Relaxed point defects in Cd2SnSiP4 (I-4)

Each is one defect in a periodic cell, named by the atoms that it adds and removes. Nearby atoms may have rearranged, and its site needn't be the most stable one. Unless it was free, the lattice is the bulk crystal's, which may come from another functional.

Co in place of one Cd atom (Cd11CoP24Si6Sn6, charge -1, atomic moments summing to 1.8 μB), relaxed in r2SCAN:
48
Lattice="2.905 -8.7151 -5.5242 2.905 8.7151 -5.5242 8.7151 -2.905 5.5242" pbc="T T T"
Co 5.822 -0.006 -10.941
Cd 5.776 -2.843 -8.364
P 4.248 -4.506 -7.034
P 7.378 -1.295 -7.019
P 4.237 1.292 -7.032
Sn 5.788 -5.829 -5.536
Cd 2.904 -2.926 -5.518
Cd 8.719 -2.913 -5.537
Sn 5.793 -0.005 -5.538
Cd 2.913 2.905 -5.536
P 4.444 -7.505 -4.208
P 12.995 -4.114 -4.221
P 10.344 -1.568 -4.065
P 7.094 1.576 -4.06
P 4.518 4.246 -4.055
P 7.093 -4.244 -4.05
P 4.496 -1.567 -4.026
Si 5.784 -8.705 -2.805
Cd 2.935 -5.864 -2.849
Cd 8.717 -5.826 -2.767
Si 5.8 -2.916 -2.773
Si 11.652 -2.925 -2.823
Cd 8.724 0.003 -2.778
Si 5.802 2.904 -2.772
Cd 2.834 -0.035 -2.694
P 7.146 -7.447 -1.49
P 4.438 -4.196 -1.508
P 10.317 -4.209 -1.513
P 7.141 -1.618 -1.488
P 4.478 1.603 -1.485
P 10.281 1.62 -1.481
P 7.151 4.186 -1.488
P 10.471 -10.182 -1.314
P 1.15 -1.447 -1.318
Sn 8.786 -8.753 -0.041
Cd 5.808 -5.804 -0.019
Sn 2.847 -2.852 -0.038
Sn 8.733 -2.917 -0.022
Cd 5.803 -0.012 0.016
Sn 8.722 2.907 0.026
P 9.995 -7.126 1.503
P 7.425 -4.48 1.467
P 4.196 -1.357 1.506
P 10.014 -1.333 1.468
P 7.437 1.285 1.509
Si 8.724 -5.765 2.804
Cd 5.883 -2.873 2.827
Si 8.708 -0.068 2.813

Co in place of one Cd atom (Cd11CoP24Si6Sn6, charge -3, atomic moments summing to 1.5 μB), loosely relaxed in r2SCAN:
48
Lattice="2.905 -8.7151 -5.5242 2.905 8.7151 -5.5242 8.7151 -2.905 5.5242" pbc="T T T"
Co 5.808 -0.064 -10.974
Cd 5.742 -2.861 -8.35
P 4.223 -4.554 -7.04
P 7.361 -1.303 -7.021
P 4.242 1.295 -6.994
Sn 5.737 -5.889 -5.507
Cd 8.755 -2.899 -5.547
Sn 5.805 -0.01 -5.522
P 4.244 -7.553 -4.26
P 13.083 -4.037 -4.217
P 7.095 -4.25 -4.082
P 10.395 -1.565 -4.071
P 4.507 4.259 -4.062
P 4.507 -1.587 -4.033
P 7.102 1.578 -4.049
Si 5.669 -8.667 -2.866
Cd 8.685 -5.863 -2.763
Cd 2.966 -5.847 -2.8
Si 5.824 -2.923 -2.779
Si 11.687 -2.918 -2.821
Cd 8.783 0.013 -2.784
Si 5.803 2.924 -2.787
Cd 2.854 -0.038 -2.712
P 7.039 -7.459 -1.547
P 4.482 -4.172 -1.467
P 10.338 -4.232 -1.531
P 7.168 -1.614 -1.508
P 4.483 1.618 -1.497
P 10.274 1.68 -1.466
P 7.163 4.186 -1.513
P 10.546 -10.306 -1.304
P 1.133 -1.353 -1.294
Sn 8.865 -8.709 -0.08
Sn 2.828 -2.816 -0.061
Cd 11.604 -5.867 0.019
Cd 5.83 -5.822 -0.019
Sn 8.741 -2.948 -0.031
Cd 5.8 -0.02 0
Cd 11.61 0.033 -0.029
Sn 8.723 2.948 0.095
P 10.038 -1.348 1.438
P 7.421 -4.484 1.481
P 4.149 -1.316 1.495
P 7.421 1.222 1.54
P 10.041 -7.076 1.63
Si 8.75 -5.713 2.843
Cd 5.872 -2.833 2.807
Si 8.695 -0.157 2.816

Co in place of one Cd atom (Cd11CoP24Si6Sn6, charge -2, atomic moments summing to 1 μB), loosely relaxed in r2SCAN:
48
Lattice="2.905 -8.7151 -5.5242 2.905 8.7151 -5.5242 8.7151 -2.905 5.5242" pbc="T T T"
Cd 5.753 -2.845 -8.368
P 4.242 -4.531 -7.042
P 7.36 -1.302 -7.016
P 4.236 1.308 -7.022
Sn 5.746 -5.887 -5.518
Cd 8.716 -2.912 -5.537
Sn 5.792 0.002 -5.54
Co 2.915 8.645 -5.471
P 4.291 -7.571 -4.257
P 13.063 -4.045 -4.244
P 7.078 -4.26 -4.065
P 10.35 -1.564 -4.073
P 7.099 1.577 -4.058
P 4.517 4.258 -4.065
P 4.502 -1.576 -4.045
Cd 2.937 -5.851 -2.866
Si 5.714 -8.696 -2.843
Cd 8.702 -5.833 -2.767
Si 5.808 -2.915 -2.782
Si 11.681 -2.915 -2.834
Cd 8.752 0.016 -2.77
Si 5.803 2.918 -2.783
Cd 2.852 -0.035 -2.716
P 7.093 -7.453 -1.517
P 4.441 -4.179 -1.51
P 10.326 -4.204 -1.53
P 7.148 -1.614 -1.497
P 4.478 1.615 -1.504
P 10.281 1.657 -1.467
P 7.15 4.184 -1.489
P 10.518 -10.254 -1.273
P 1.144 -1.38 -1.321
Sn 8.799 -8.758 -0.076
Sn 2.837 -2.821 -0.054
Cd 5.804 -5.798 -0.023
Cd 11.612 -5.848 -0.005
Sn 8.738 -2.922 -0.029
Cd 5.798 -0.002 0.001
Cd 11.619 0.02 -0.017
Sn 8.734 2.941 0.069
P 9.974 -7.11 1.507
P 7.412 -4.466 1.467
P 4.183 -1.336 1.5
P 10.024 -1.338 1.458
P 7.425 1.264 1.528
Si 8.726 -5.727 2.815
Cd 5.876 -2.853 2.836
Si 8.698 -0.108 2.821

Co in place of one Cd atom (Cd11CoP24Si6Sn6, atomic moments summing to 2.5 μB), loosely relaxed in r2SCAN:
48
Lattice="2.905 -8.7151 -5.5242 2.905 8.7151 -5.5242 8.7151 -2.905 5.5242" pbc="T T T"
Cd 5.804 -2.853 -8.332
Si 8.67 -0.029 -8.316
P 4.245 -4.503 -7.041
P 7.373 -1.306 -6.976
P 4.241 1.306 -7
Sn 5.759 -5.849 -5.55
Cd 8.697 -2.948 -5.51
Sn 5.79 0.001 -5.514
Sn 11.625 -0.023 -5.528
Cd 2.92 2.925 -5.523
P 4.391 -7.541 -4.205
P 13.05 -4.087 -4.198
P 7.052 -4.28 -4.044
P 4.485 -1.573 -4.026
P 10.319 -1.586 -4.05
P 7.099 1.575 -4.045
P 4.524 4.246 -4.033
Cd 2.913 -5.86 -2.827
Cd 8.717 -5.821 -2.778
Si 5.785 -2.922 -2.77
Si 11.672 -2.891 -2.807
Cd 8.708 -0.003 -2.765
Si 5.815 2.902 -2.757
Cd 2.86 -0.016 -2.711
P 7.126 -7.438 -1.513
P 4.429 -4.202 -1.505
P 10.334 -4.211 -1.537
P 7.136 -1.634 -1.488
P 4.481 1.604 -1.477
P 10.291 1.612 -1.494
P 7.157 4.187 -1.465
P 10.438 -10.11 -1.331
P 1.186 -1.492 -1.335
Cd 5.799 -5.81 -0.016
Cd 11.619 -5.824 -0.006
Sn 2.88 -2.871 0.006
Sn 8.75 -2.916 -0.042
Cd 5.829 0.003 0.005
Sn 8.769 2.921 0.011
P 7.423 -4.467 1.447
P 10 -7.121 1.491
P 4.223 -1.34 1.506
P 10.031 -1.342 1.456
P 7.458 1.318 1.496
Si 8.701 -5.769 2.776
Cd 5.868 -2.895 2.819
Si 8.74 -0.047 2.774
Co 8.712 -2.904 5.506

Co in place of one Cd atom (Cd11CoP24Si6Sn6, charge +2, atomic moments summing to 1.3 μB), relaxed in r2SCAN:
48
Lattice="2.905 -8.7151 -5.5242 2.905 8.7151 -5.5242 8.7151 -2.905 5.5242" pbc="T T T"
Cd 5.822 -2.87 -8.327
Si 8.679 -0.038 -8.296
P 4.25 -4.48 -7.042
P 7.354 -1.31 -6.987
P 4.249 1.309 -7.005
Sn 5.772 -5.834 -5.548
Cd 8.679 -2.969 -5.512
Sn 5.784 0.004 -5.499
Sn 11.618 -0.011 -5.517
Cd 2.935 2.94 -5.521
Cd 8.697 2.906 -5.533
P 4.385 -7.541 -4.232
P 13.047 -4.081 -4.233
P 10.312 -1.592 -4.069
P 7.049 -4.277 -4.031
P 4.475 -1.582 -4.027
P 7.096 1.579 -4.042
P 4.534 4.249 -4.03
Cd 2.895 -5.842 -2.82
Cd 8.724 -5.825 -2.787
Si 5.778 -2.915 -2.755
Si 11.664 -2.871 -2.796
Cd 8.687 -0.004 -2.767
Cd 2.874 -0.009 -2.725
Si 5.815 2.896 -2.743
Si 11.587 2.951 -2.734
P 10.331 -4.209 -1.553
P 7.13 -7.425 -1.517
P 4.422 -4.213 -1.509
P 7.147 -1.636 -1.486
P 4.479 1.59 -1.474
P 10.293 1.589 -1.503
P 7.159 4.201 -1.47
P 10.444 -10.131 -1.33
P 1.188 -1.475 -1.323
Cd 11.605 -5.816 -0.01
Sn 2.891 -2.869 0.014
Sn 8.757 -2.918 -0.036
Cd 5.841 0.001 -0.001
Sn 8.759 2.894 0.005
P 7.428 -4.469 1.448
P 9.994 -7.113 1.492
P 4.228 -1.327 1.505
P 10.047 -1.344 1.457
P 7.457 1.302 1.5
Cd 5.865 -2.912 2.808
Si 8.771 -0.046 2.78
Co 8.706 -2.908 5.513

Co in place of one Cd atom (Cd11CoP24Si6Sn6, charge +1, atomic moments summing to 2.1 μB), relaxed in HSE06:
48
Lattice="2.905 -8.7151 -5.5242 2.905 8.7151 -5.5242 8.7151 -2.905 5.5242" pbc="T T T"
Cd 5.814 -2.873 -8.318
Si 8.695 -0.021 -8.292
P 4.254 -4.508 -7.033
P 7.363 -1.287 -6.983
P 4.256 1.297 -6.997
Sn 5.778 -5.843 -5.531
Cd 8.69 -2.954 -5.513
Sn 5.788 0.002 -5.493
Sn 11.631 -0.021 -5.514
Cd 2.921 2.931 -5.528
P 4.44 -7.507 -4.165
P 12.985 -4.121 -4.16
P 10.329 -1.6 -4.058
P 7.106 1.577 -4.053
P 7.067 -4.276 -4.04
P 4.489 -1.587 -4.037
P 4.529 4.252 -4.045
Cd 2.911 -5.846 -2.81
Cd 8.72 -5.824 -2.762
Si 5.784 -2.923 -2.765
Si 11.65 -2.897 -2.761
Cd 8.695 -0.005 -2.768
Si 5.812 2.9 -2.768
Cd 2.87 -0.011 -2.739
P 7.144 -7.445 -1.489
P 4.435 -4.198 -1.497
P 10.311 -4.208 -1.507
P 7.142 -1.639 -1.49
P 4.471 1.613 -1.49
P 10.289 1.605 -1.507
P 7.151 4.191 -1.482
P 10.384 -10.075 -1.391
P 1.23 -1.53 -1.386
Cd 5.805 -5.8 -0.016
Cd 11.612 -5.836 -0.006
Sn 2.887 -2.877 0.001
Sn 8.739 -2.911 -0.022
Cd 5.832 0.017 -0.007
Sn 8.756 2.911 0
Co 11.608 5.805 -0.012
P 9.997 -7.137 1.489
P 7.432 -4.47 1.452
P 4.217 -1.326 1.482
P 10.023 -1.332 1.455
P 7.454 1.332 1.483
Si 8.706 -5.783 2.768
Cd 5.855 -2.905 2.79
Si 8.74 -0.028 2.77

Co in place of one Cd atom (Cd11CoP24Si6Sn6, atomic moments summing to 2.7 μB), relaxed in HSE06:
48
Lattice="2.905 -8.7151 -5.5242 2.905 8.7151 -5.5242 8.7151 -2.905 5.5242" pbc="T T T"
Cd 5.803 -2.862 -8.324
Si 8.688 -0.019 -8.312
P 4.247 -4.511 -7.03
P 7.377 -1.296 -6.988
P 4.241 1.294 -7.004
Sn 5.774 -5.84 -5.546
Cd 8.702 -2.935 -5.514
Sn 5.797 -0.003 -5.524
Sn 11.627 -0.018 -5.533
Cd 2.917 2.914 -5.52
P 4.442 -7.496 -4.16
P 12.994 -4.135 -4.157
P 10.329 -1.58 -4.052
P 7.091 1.571 -4.051
P 7.061 -4.271 -4.049
P 4.502 -1.571 -4.036
P 4.528 4.247 -4.041
Cd 2.914 -5.852 -2.814
Cd 8.717 -5.819 -2.774
Si 5.791 -2.92 -2.769
Si 11.653 -2.901 -2.796
Cd 8.707 -0.003 -2.767
Si 5.811 2.902 -2.761
Cd 2.869 -0.016 -2.724
P 7.136 -7.441 -1.5
P 4.44 -4.2 -1.496
P 10.315 -4.203 -1.516
P 7.136 -1.632 -1.484
P 4.476 1.609 -1.478
P 10.289 1.611 -1.488
P 7.154 4.186 -1.47
P 10.393 -10.071 -1.374
P 1.23 -1.539 -1.375
Cd 5.804 -5.809 -0.01
Cd 11.619 -5.822 -0.004
Sn 2.887 -2.881 -0.002
Sn 8.736 -2.913 -0.032
Cd 5.822 0.003 0.006
Sn 8.753 2.917 -0.001
P 9.995 -7.135 1.484
P 7.434 -4.47 1.459
P 4.211 -1.344 1.495
P 10.012 -1.343 1.464
P 7.457 1.328 1.485
Si 8.71 -5.788 2.772
Cd 5.856 -2.895 2.806
Si 8.729 -0.03 2.771
Co 8.712 -2.906 5.514

Co in place of one Cd atom (Cd11CoP24Si6Sn6, charge -1, atomic moments summing to 1.9 μB), relaxed in HSE06:
48
Lattice="2.905 -8.7151 -5.5242 2.905 8.7151 -5.5242 8.7151 -2.905 5.5242" pbc="T T T"
Co 5.825 -0.003 -10.939
Cd 5.775 -2.849 -8.361
P 4.249 -4.514 -7.036
P 7.374 -1.287 -7.019
P 4.234 1.284 -7.024
Sn 5.787 -5.826 -5.538
Cd 2.907 -2.926 -5.523
Cd 8.716 -2.911 -5.541
Sn 5.796 -0.004 -5.538
Cd 2.909 2.906 -5.534
P 4.471 -7.479 -4.178
P 12.971 -4.135 -4.195
P 7.088 -4.247 -4.057
P 10.338 -1.569 -4.063
P 7.092 1.571 -4.061
P 4.523 4.246 -4.057
P 4.504 -1.564 -4.033
Si 5.794 -8.709 -2.805
Cd 2.933 -5.863 -2.836
Cd 8.714 -5.822 -2.765
Si 5.8 -2.915 -2.775
Si 11.644 -2.925 -2.817
Cd 8.721 0.001 -2.774
Si 5.804 2.903 -2.774
Cd 2.834 -0.037 -2.698
P 7.148 -7.451 -1.486
P 4.442 -4.19 -1.501
P 10.308 -4.201 -1.503
P 7.143 -1.628 -1.485
P 4.471 1.611 -1.488
P 10.28 1.621 -1.484
P 7.153 4.176 -1.484
P 10.448 -10.137 -1.332
P 1.175 -1.491 -1.336
Sn 8.772 -8.756 -0.037
Cd 5.812 -5.802 -0.016
Sn 2.855 -2.859 -0.034
Sn 8.732 -2.913 -0.014
Cd 5.802 -0.009 0.008
Sn 8.729 2.907 0.019
P 9.996 -7.138 1.491
P 7.433 -4.477 1.47
P 4.202 -1.362 1.498
P 10.01 -1.334 1.472
P 7.435 1.305 1.495
Si 8.731 -5.777 2.794
Cd 5.882 -2.874 2.83
Si 8.701 -0.052 2.799

Co in place of one Cd atom (Cd11CoP24Si6Sn6, charge -2, atomic moments summing to 1.4 μB), loosely relaxed in HSE06:
48
Lattice="2.905 -8.7151 -5.5242 2.905 8.7151 -5.5242 8.7151 -2.905 5.5242" pbc="T T T"
Co 5.821 -0.068 -10.957
Cd 5.752 -2.848 -8.363
P 4.238 -4.54 -7.049
P 7.362 -1.286 -7.027
P 4.233 1.304 -7.015
Sn 5.772 -5.858 -5.541
Cd 8.72 -2.899 -5.542
Sn 5.792 0.002 -5.545
P 4.394 -7.52 -4.231
P 13.012 -4.086 -4.198
P 7.079 -4.253 -4.073
P 4.51 -1.576 -4.052
P 10.36 -1.558 -4.073
P 7.084 1.573 -4.058
P 4.513 4.26 -4.075
Cd 2.932 -5.871 -2.866
Si 5.75 -8.686 -2.831
Cd 8.703 -5.836 -2.764
Si 5.804 -2.918 -2.782
Si 11.675 -2.911 -2.828
Cd 8.757 0.023 -2.775
Si 5.8 2.927 -2.789
Cd 2.853 -0.03 -2.734
P 7.105 -7.448 -1.494
P 4.451 -4.193 -1.501
P 10.311 -4.19 -1.525
P 7.149 -1.615 -1.506
P 4.476 1.618 -1.511
P 10.275 1.672 -1.465
P 7.141 4.191 -1.5
P 10.476 -10.19 -1.303
P 1.192 -1.441 -1.343
Sn 8.798 -8.744 -0.06
Sn 2.859 -2.846 -0.053
Cd 5.806 -5.803 -0.004
Cd 11.615 -5.84 -0.02
Sn 8.717 -2.931 -0.029
Cd 5.789 -0.018 -0.005
Cd 11.603 0.021 -0.017
Sn 8.702 2.931 0.068
P 10.002 -1.346 1.449
P 9.996 -7.12 1.502
P 7.414 -4.468 1.486
P 4.179 -1.347 1.499
P 7.4 1.244 1.528
Si 8.726 -5.743 2.815
Cd 5.876 -2.859 2.839
Si 8.678 -0.099 2.8

Co in place of one Cd atom (Cd11CoP24Si6Sn6, charge +3), relaxed in HSE06:
48
Lattice="2.905 -8.7151 -5.5242 2.905 8.7151 -5.5242 8.7151 -2.905 5.5242" pbc="T T T"
Cd 5.856 -2.875 -8.303
Si 8.646 -0.094 -8.284
Cd 5.756 2.894 -8.327
P 4.233 -4.494 -7.051
P 4.274 1.32 -6.978
P 7.336 -1.313 -6.933
Sn 5.748 -5.842 -5.589
Cd 8.657 -3 -5.486
Sn 5.777 0.007 -5.46
Sn 11.558 0.018 -5.477
Cd 2.939 2.939 -5.507
Cd 8.688 2.898 -5.548
Sn 5.826 5.834 -5.467
P 4.301 -7.615 -4.28
P 13.14 -4.001 -4.284
P 10.315 -1.607 -4.062
P 7.01 -4.328 -4.018
P 4.46 -1.586 -4.013
P 7.106 1.582 -4.036
P 4.535 4.249 -4.022
Cd 8.734 -5.829 -2.795
Si 5.772 -2.922 -2.765
Si 11.698 -2.823 -2.783
Cd 8.677 -0.01 -2.765
Cd 2.895 0.021 -2.733
Si 5.824 2.896 -2.741
Cd 8.754 5.764 -2.729
P 7.111 -7.439 -1.554
P 10.367 -4.211 -1.586
P 4.408 -4.202 -1.515
P 7.141 -1.649 -1.493
P 4.483 1.598 -1.463
P 10.314 1.596 -1.507
P 7.157 4.193 -1.448
P 10.485 -10.141 -1.26
P 1.151 -1.438 -1.251
Sn 8.771 -2.924 -0.086
Cd 11.607 -5.804 -0.019
Cd 5.868 0.015 -0.01
Sn 8.789 2.893 -0.029
P 7.426 -4.445 1.411
P 10.051 -1.38 1.435
P 9.985 -7.08 1.486
P 4.242 -1.311 1.506
P 7.493 1.316 1.503
Si 8.649 -5.729 2.776
Si 8.802 -0.069 2.751
Co 8.7 -2.895 5.468

Co in place of one Cd atom (Cd11CoP24Si6Sn6, charge -3), loosely relaxed in HSE06:
48
Lattice="2.905 -8.7151 -5.5242 2.905 8.7151 -5.5242 8.7151 -2.905 5.5242" pbc="T T T"
Cd 5.728 -2.855 -8.338
P 4.227 -4.54 -6.999
P 7.354 -1.297 -7.004
P 4.231 1.322 -7.001
Sn 5.71 -5.909 -5.468
Cd 2.894 -2.93 -5.489
Cd 8.737 -2.884 -5.52
Co 14.486 -2.906 -5.506
Sn 5.792 0.01 -5.534
Cd 2.897 2.933 -5.501
P 4.223 -7.605 -4.269
P 13.147 -4.024 -4.237
P 7.068 -4.238 -4.068
P 10.4 -1.54 -4.076
P 4.515 -1.552 -4.008
P 7.084 1.577 -4.032
P 4.533 4.26 -4.027
Cd 2.938 -5.844 -2.865
Si 5.673 -8.663 -2.845
Cd 8.686 -5.819 -2.754
Si 5.814 -2.912 -2.752
Si 11.712 -2.923 -2.843
Cd 8.779 0.021 -2.762
Cd 2.82 -0.039 -2.652
Si 5.796 2.917 -2.738
P 7.063 -7.439 -1.515
P 4.451 -4.178 -1.482
P 10.333 -4.197 -1.516
P 7.156 -1.596 -1.476
P 4.468 1.617 -1.458
P 7.159 4.199 -1.475
P 10.279 1.676 -1.434
P 10.506 -10.263 -1.26
P 1.103 -1.336 -1.224
Sn 8.824 -8.715 -0.111
Sn 2.806 -2.819 -0.061
Cd 5.813 -5.79 0.012
Sn 8.744 -2.916 -0.017
Cd 5.803 0.007 0.046
Sn 8.76 2.998 0.102
P 9.953 -7.086 1.545
P 7.433 -4.447 1.498
P 4.137 -1.326 1.505
P 9.999 -1.334 1.494
P 7.451 1.305 1.543
Cd 5.863 -2.814 2.832
Si 8.745 -5.691 2.876
Si 8.667 -0.101 2.86

Co in place of one Cd atom (Cd11CoP24Si6Sn6, charge +2, atomic moments summing to 1.6 μB), relaxed in HSE06:
48
Lattice="2.905 -8.7151 -5.5242 2.905 8.7151 -5.5242 8.7151 -2.905 5.5242" pbc="T T T"
Cd 5.812 -2.888 -8.329
Si 8.694 -0.027 -8.3
P 4.247 -4.493 -7.027
P 7.354 -1.297 -6.998
P 4.237 1.297 -7.003
Sn 5.774 -5.84 -5.531
Cd 8.694 -2.957 -5.515
Sn 5.795 0.003 -5.514
Sn 11.628 -0.01 -5.525
Cd 2.922 2.932 -5.528
P 4.43 -7.508 -4.168
P 12.996 -4.118 -4.172
P 10.323 -1.591 -4.069
P 7.059 -4.258 -4.036
P 4.509 -1.582 -4.035
P 7.101 1.569 -4.049
P 4.529 4.25 -4.046
Cd 2.913 -5.844 -2.812
Cd 8.729 -5.835 -2.776
Si 11.659 -2.899 -2.789
Cd 8.7 -0.004 -2.771
Si 5.819 2.901 -2.771
Si 5.788 -2.913 -2.739
Cd 2.874 -0.02 -2.73
Si 11.607 2.929 -2.745
P 7.127 -7.431 -1.505
P 4.435 -4.205 -1.493
P 10.315 -4.201 -1.52
P 7.143 -1.624 -1.477
P 4.477 1.617 -1.488
P 10.285 1.604 -1.496
P 7.152 4.197 -1.482
P 10.38 -10.078 -1.381
P 1.227 -1.531 -1.384
Cd 5.8 -5.804 -0.011
Cd 11.611 -5.835 0.009
Sn 2.891 -2.88 0
Sn 8.734 -2.914 -0.021
Cd 5.825 0.014 0.002
Sn 8.758 2.912 0
P 9.99 -7.135 1.497
P 7.436 -4.476 1.461
P 4.213 -1.327 1.485
P 10.025 -1.332 1.463
P 7.47 1.319 1.489
Cd 5.854 -2.907 2.791
Si 8.75 -0.041 2.791
Co 8.706 -2.91 5.507
